Relaxed surfaces of Ni12Zn4N3 (Im-3m)

Miller indices refer to the conventional cell with roughly a = 7.4 Å. A slab's termination, or an adsorbate's site, needn't be the most stable one. Unless it was free, the lattice is the bulk crystal's, which may come from another functional.

A (100) slab (6 N, 24 Ni and 8 Zn atoms, net moment 5.6 μB), relaxed in r2SCAN with the first 19 atoms held:
38
Lattice="7.348 0 0 0 7.348 0 0 0 19.5476" pbc="T T F"
Ni 0 0 5.817
Ni 3.674 0 5.833
Zn 1.876 1.876 5.786
Zn 5.472 1.876 5.786
Ni 0 3.674 5.833
Zn 1.876 5.472 5.786
Zn 5.472 5.472 5.786
Ni 3.674 3.674 6.013
N 0 0 7.634
Ni 1.837 0 7.634
N 3.674 0 7.634
Ni 5.511 0 7.634
Ni 0 1.837 7.634
Ni 3.674 1.894 7.634
N 0 3.674 7.634
Ni 1.894 3.674 7.634
Ni 5.454 3.674 7.634
Ni 0 5.511 7.634
Ni 3.674 5.454 7.634
Ni 3.674 3.674 9.426
Ni 0 0 9.519
Ni 3.674 0 9.48
Zn 1.848 1.848 9.476
Zn 5.5 1.848 9.476
Ni 0 3.674 9.48
Zn 1.848 5.5 9.476
Zn 5.5 5.5 9.476
Ni 1.808 0 11.182
Ni 5.54 0 11.182
Ni 0 1.808 11.182
Ni 3.674 1.833 11.244
Ni 1.833 3.674 11.244
Ni 5.515 3.674 11.244
Ni 0 5.54 11.182
Ni 3.674 5.515 11.244
N 3.674 3.674 11.324
N 3.674 0 11.428
N 0 3.674 11.428

A (100) slab (6 N, 24 Ni and 8 Zn atoms, net moment 5.5 μB), relaxed in r2SCAN with the first 19 atoms held:
38
Lattice="7.348 0 0 0 7.348 0 0 0 19.5476" pbc="T T F"
N 3.674 0 5.625
N 0 3.674 5.625
N 3.674 3.674 5.737
Ni 3.674 1.833 5.817
Ni 1.833 3.674 5.817
Ni 5.515 3.674 5.817
Ni 3.674 5.515 5.817
Ni 1.81 0 5.864
Ni 5.538 0 5.864
Ni 0 1.81 5.864
Ni 0 5.538 5.864
Ni 0 0 7.52
Ni 3.674 0 7.577
Zn 1.837 1.837 7.577
Zn 5.511 1.837 7.577
Ni 0 3.674 7.577
Ni 3.674 3.674 7.634
Zn 1.837 5.511 7.577
Zn 5.511 5.511 7.577
N 0 0 9.422
Ni 1.842 0 9.417
N 3.674 0 9.439
Ni 5.506 0 9.417
Ni 0 1.842 9.417
Ni 3.674 1.879 9.402
N 0 3.674 9.439
Ni 1.879 3.674 9.402
Ni 5.469 3.674 9.402
Ni 0 5.506 9.417
Ni 3.674 5.469 9.402
Ni 3.674 3.674 11.01
Ni 0 0 11.236
Ni 3.674 0 11.234
Ni 0 3.674 11.234
Zn 1.879 1.879 11.263
Zn 5.469 1.879 11.263
Zn 1.879 5.469 11.263
Zn 5.469 5.469 11.263

A (100) slab with N added as an adsorbate (7 N, 24 Ni and 8 Zn atoms, net moment 8.1 μB), relaxed in r2SCAN with the first 19 atoms held:
39
Lattice="7.348 0 0 0 7.348 0 0 0 19.5476" pbc="T T F"
Ni 0 0 5.817
Ni 3.674 0 5.833
Zn 1.876 1.876 5.786
Zn 5.472 1.876 5.786
Ni 0 3.674 5.833
Zn 1.876 5.472 5.786
Zn 5.472 5.472 5.786
Ni 3.674 3.674 6.013
N 0 0 7.634
Ni 1.837 0 7.634
N 3.674 0 7.634
Ni 5.511 0 7.634
Ni 0 1.837 7.634
Ni 3.674 1.894 7.634
N 0 3.674 7.634
Ni 1.894 3.674 7.634
Ni 5.454 3.674 7.634
Ni 0 5.511 7.634
Ni 3.674 5.454 7.634
Ni 3.673 3.674 9.434
Ni 3.673 0 9.49
Ni 7.347 0 9.509
Zn 1.856 1.857 9.476
Zn 5.491 1.857 9.476
Ni 7.347 3.674 9.491
Zn 1.856 5.491 9.476
Zn 5.491 5.491 9.476
Ni 3.672 1.837 11.24
Ni 1.835 3.674 11.24
Ni 5.51 3.674 11.24
Ni 3.672 5.511 11.24
Ni 1.837 0 11.262
Ni 5.507 0 11.263
Ni 7.346 1.839 11.263
Ni 7.346 5.509 11.263
N 3.673 3.674 11.358
N 3.672 0 11.463
N 7.346 0 11.477
N 7.347 3.674 11.463

A (100) slab with O added as an adsorbate (6 N, 24 Ni, 1 O and 8 Zn atoms, net moment 7 μB), relaxed in r2SCAN with the first 19 atoms held:
39
Lattice="7.348 0 0 0 7.348 0 0 0 19.5476" pbc="T T F"
Ni 0 0 5.817
Ni 3.674 0 5.833
Zn 1.876 1.876 5.786
Zn 5.472 1.876 5.786
Ni 0 3.674 5.833
Zn 1.876 5.472 5.786
Zn 5.472 5.472 5.786
Ni 3.674 3.674 6.013
N 0 0 7.634
Ni 1.837 0 7.634
N 3.674 0 7.634
Ni 5.511 0 7.634
Ni 0 1.837 7.634
Ni 3.674 1.894 7.634
N 0 3.674 7.634
Ni 1.894 3.674 7.634
Ni 5.454 3.674 7.634
Ni 0 5.511 7.634
Ni 3.674 5.454 7.634
Ni 3.674 3.674 9.427
Ni 0.001 0 9.476
Ni 3.674 0 9.491
Zn 1.847 1.847 9.476
Zn 5.502 1.847 9.475
Ni 0 3.674 9.491
Zn 1.847 5.501 9.476
Zn 5.502 5.501 9.475
Ni 3.675 1.839 11.234
Ni 1.84 3.674 11.234
Ni 5.509 3.674 11.234
Ni 3.675 5.508 11.234
Ni 1.842 0 11.256
Ni 5.509 0 11.257
Ni 0.001 1.841 11.257
N 3.675 3.674 11.342
Ni 0.001 5.507 11.257
N 3.676 0 11.437
N 0.001 3.674 11.437
O 0.002 0 11.798
